Relaxed crystal structures

Bi3AsS6 (P21/m), relaxed in r2SCAN+rVV10:
{"group": "P2_1/m", "cell": {"a": 11.844, "b": 3.877, "c": 11.779, "beta": 108.07}, "sites": [["Bi", "2e", 0.0407, 0.25, 0.3338], ["Bi", "2e", 0.4313, 0.25, 0.8497], ["Bi", "2e", 0.6555, 0.25, 0.5722], ["As", "2e", 0.8085, 0.25, 0.0397], ["S", "2e", 0.0585, 0.25, 0.8995], ["S", "2e", 0.2278, 0.25, 0.2616], ["S", "2e", 0.3945, 0.25, 0.067], ["S", "2e", 0.4351, 0.25, 0.6077], ["S", "2e", 0.7527, 0.25, 0.2059], ["S", "2e", 0.8725, 0.25, 0.51]]}

Bi2Se2S (Pnma), relaxed in r2SCAN+rVV10:
{"group": "Pnma", "cell": {"a": 11.654, "b": 4.089, "c": 11.376}, "sites": [["Bi", "4c", 0.0126, 0.25, 0.1656], ["Bi", "4c", 0.3385, 0.25, 0.9626], ["Se", "4c", 0.0526, 0.25, 0.6335], ["Se", "4c", 0.2216, 0.25, 0.2993], ["S", "4c", 0.3819, 0.25, 0.5549]]}

Bi4Se3S3 (Pmc21), relaxed in r2SCAN+rVV10:
{"group": "Pmc2_1", "cell": {"a": 4.066, "b": 11.322, "c": 11.574}, "sites": [["Bi", "2a", 0, 0.0875, 0], ["Bi", "2a", 0, 0.291, 0.3267], ["Bi", "2b", 0.5, 0.2116, 0.6514], ["Bi", "2b", 0.5, 0.4216, 0.971], ["Se", "2a", 0, 0.0469, 0.7102], ["Se", "2a", 0, 0.3846, 0.5438], ["Se", "2b", 0.5, 0.1179, 0.4344], ["S", "2a", 0, 0.3078, 0.8657], ["S", "2b", 0.5, 0.1988, 0.1064], ["S", "2b", 0.5, 0.4456, 0.2745]]}

Bi2Te2Se (R-3m), relaxed in rev-vdW-DF2:
{"group": "R-3m", "cell": {"a": 4.327, "c": 30.458}, "sites": [["Bi", "6c", 0, 0, 0.3941], ["Te", "6c", 0, 0, 0.2142], ["Se", "3a", 0, 0, 0]]}
